Relaxed structures from a DFT study of one Na atom on free-standing monolayer 1T-PtS2 with one S vacancy in the upper face

They can include metastable forms and reference structures, such as a clean host or a free molecule. Learned potentials proposed many of the starting structures, and made any amorphous part.

A slab (NaPt16S31, net moment 1 μB), relaxed in r2SCAN+rVV10:
48
Lattice="14.0943 0 0 -7.0471 12.206 0 0 0 16" pbc="T T F"
S -0.002 1.991 6.193
S 3.642 2.112 6.182
S 10.436 2.118 6.174
S -1.772 5.071 6.241
S 1.768 5.071 6.243
S -3.534 8.131 6.246
S -0.001 8.129 6.233
S 3.532 8.132 6.248
S -5.292 11.178 6.198
S -1.761 11.201 6.233
S 1.758 11.201 6.233
S 5.292 11.18 6.199
S 7.043 2.053 6.27
S 5.28 5.1 6.289
S 8.807 5.1 6.286
S 7.044 8.133 6.275
Pt 1.727 0.959 7.404
Pt 12.366 0.962 7.405
Pt 7.049 10.228 7.43
Pt 5.282 1.026 7.497
Pt 8.807 1.028 7.494
Pt -0.003 4.04 7.455
Pt 3.521 4.059 7.515
Pt 7.044 4.081 7.526
Pt 10.566 4.061 7.511
Pt -1.764 7.112 7.484
Pt 1.761 7.112 7.485
Pt 5.291 7.148 7.526
Pt 8.799 7.146 7.523
Pt -3.526 10.175 7.464
Pt -0.001 10.172 7.478
Pt 3.524 10.177 7.464
S 3.473 0 8.698
S 10.618 0.004 8.695
S 1.729 2.977 8.699
S 12.358 2.978 8.695
S -0.002 6.083 8.722
S -5.3 9.226 8.736
S -1.762 9.153 8.725
S 1.76 9.155 8.725
S 5.3 9.229 8.736
S -0.002 12.192 8.748
S 5.283 3.049 8.767
S 8.806 3.05 8.764
S -3.519 6.112 8.757
S 3.515 6.112 8.759
S 7.046 6.122 8.784
Na -0.005 0.697 9.827

A slab (NaPt16S31, net moment 1 μB), relaxed in r2SCAN+rVV10:
48
Lattice="14.0943 0 0 -7.0471 12.206 0 0 0 16" pbc="T T F"
Na 12.254 1.061 5.821
S 10.364 2.153 7.518
S -1.764 5.078 7.642
S 0.006 8.134 7.649
S -5.279 11.185 7.648
S 1.768 11.195 7.642
S 0.009 1.995 7.677
S 7.017 2.05 7.662
S 3.566 2.058 7.661
S 1.769 5.076 7.663
S 5.278 5.089 7.68
S 8.78 5.104 7.662
S -3.527 8.13 7.656
S 3.536 8.137 7.663
S 7.048 8.082 7.656
S -1.757 11.196 7.656
S 5.325 11.202 7.677
Pt 1.759 0.973 8.858
Pt 5.274 1.016 8.924
Pt 8.801 1.023 8.887
Pt 12.379 0.992 8.911
Pt -0.006 4.056 8.892
Pt 3.507 4.051 8.932
Pt 7.036 4.075 8.925
Pt 10.562 4.073 8.886
Pt -1.757 7.115 8.897
Pt 1.767 7.118 8.904
Pt 5.293 7.143 8.931
Pt 8.805 7.13 8.923
Pt -3.515 10.167 8.895
Pt 0.007 10.171 8.897
Pt 3.533 10.183 8.892
Pt 7.085 10.197 8.857
S 10.601 0.024 10.118
S 12.327 3.014 10.118
S 8.808 3.053 10.147
S 0.001 6.084 10.137
S -1.749 9.147 10.143
S -5.295 9.198 10.146
S 1.78 9.163 10.137
S 5.316 9.209 10.148
S -3.567 12.191 10.147
S 1.728 2.999 10.15
S 5.278 3.047 10.179
S -3.513 6.09 10.151
S 3.521 6.105 10.164
S 7.048 6.111 10.178
S 0.016 12.203 10.151

A slab (NaPt16S31, net moment 1 μB), relaxed in r2SCAN+rVV10:
48
Lattice="14.0943 0 0 -7.0471 12.206 0 0 0 16" pbc="T T F"
Na -7.029 12.196 5.796
S 3.643 2.102 7.615
S 7.049 7.993 7.608
S -0.009 2.016 7.702
S 7.057 2.038 7.695
S 10.534 2.055 7.69
S -1.777 5.089 7.682
S 1.767 5.09 7.671
S 5.299 5.077 7.684
S 8.809 5.074 7.694
S -3.536 8.137 7.679
S -0.009 8.143 7.672
S 3.523 8.131 7.669
S -5.328 11.214 7.709
S -1.768 11.2 7.68
S 1.752 11.201 7.683
S 5.298 11.208 7.701
Pt 1.728 1.026 8.908
Pt 5.272 1.021 8.937
Pt 12.34 1.014 8.908
Pt 0 4.079 8.914
Pt 3.528 4.069 8.924
Pt 7.05 4.066 8.948
Pt -1.77 7.126 8.928
Pt 1.757 7.123 8.921
Pt 5.287 7.116 8.922
Pt 8.799 7.127 8.935
Pt -3.536 10.179 8.915
Pt -0.009 10.176 8.928
Pt 3.516 10.166 8.913
Pt 7.023 10.198 8.907
Pt 8.822 1.015 8.953
Pt 10.578 4.059 8.952
S 3.475 0.017 10.156
S -1.731 3.024 10.183
S 1.75 3.03 10.154
S 8.814 3.049 10.204
S 5.279 3.054 10.186
S -3.525 6.108 10.186
S -0.002 6.095 10.161
S 3.515 6.109 10.178
S 7.041 6.107 10.184
S -1.787 9.169 10.161
S 1.769 9.162 10.16
S 5.3 9.174 10.151
S 8.769 9.186 10.154
S -0.005 12.204 10.187
S 3.565 12.194 10.183

A slab (NaPt16S31, net moment 1 μB), relaxed in r2SCAN+rVV10:
48
Lattice="14.0943 0 0 -7.0471 12.206 0 0 0 16" pbc="T T F"
S 0.007 2.032 6.196
S 10.432 2.104 6.172
S -1.778 5.081 6.229
S 1.767 5.08 6.242
S 7.036 7.988 6.174
S -3.537 8.129 6.229
S 0.003 8.141 6.228
S 3.536 8.138 6.238
S -5.284 11.199 6.196
S -1.766 11.199 6.241
S 1.767 11.203 6.237
S 5.319 11.21 6.189
S 3.522 2.036 6.27
S 7.032 2.026 6.282
S 5.268 5.081 6.283
S 8.788 5.077 6.264
Pt 1.71 0.988 7.426
Pt 12.393 1.015 7.402
Pt 7.075 10.228 7.401
Pt 5.254 1.01 7.519
Pt 8.811 1.022 7.507
Pt 3.5 4.048 7.52
Pt -0.008 4.064 7.461
Pt 7.032 4.062 7.521
Pt 10.558 4.063 7.491
Pt -1.766 7.119 7.473
Pt 1.765 7.123 7.48
Pt 5.289 7.124 7.509
Pt 8.796 7.116 7.491
Pt -3.532 10.17 7.46
Pt 0.002 10.176 7.479
Pt 3.544 10.186 7.451
S 10.644 0.011 8.693
S 1.702 3.001 8.732
S 12.35 3.008 8.692
S -3.516 6.109 8.744
S -0.005 6.104 8.721
S -1.764 9.153 8.72
S 1.774 9.164 8.718
S 5.33 9.216 8.693
S 8.779 9.195 8.693
S -3.597 12.182 8.732
S 5.265 3.042 8.778
S 8.806 3.053 8.76
S 3.508 6.104 8.753
S 7.045 6.103 8.761
S -0.009 12.195 8.752
Na 6.419 11.848 9.828
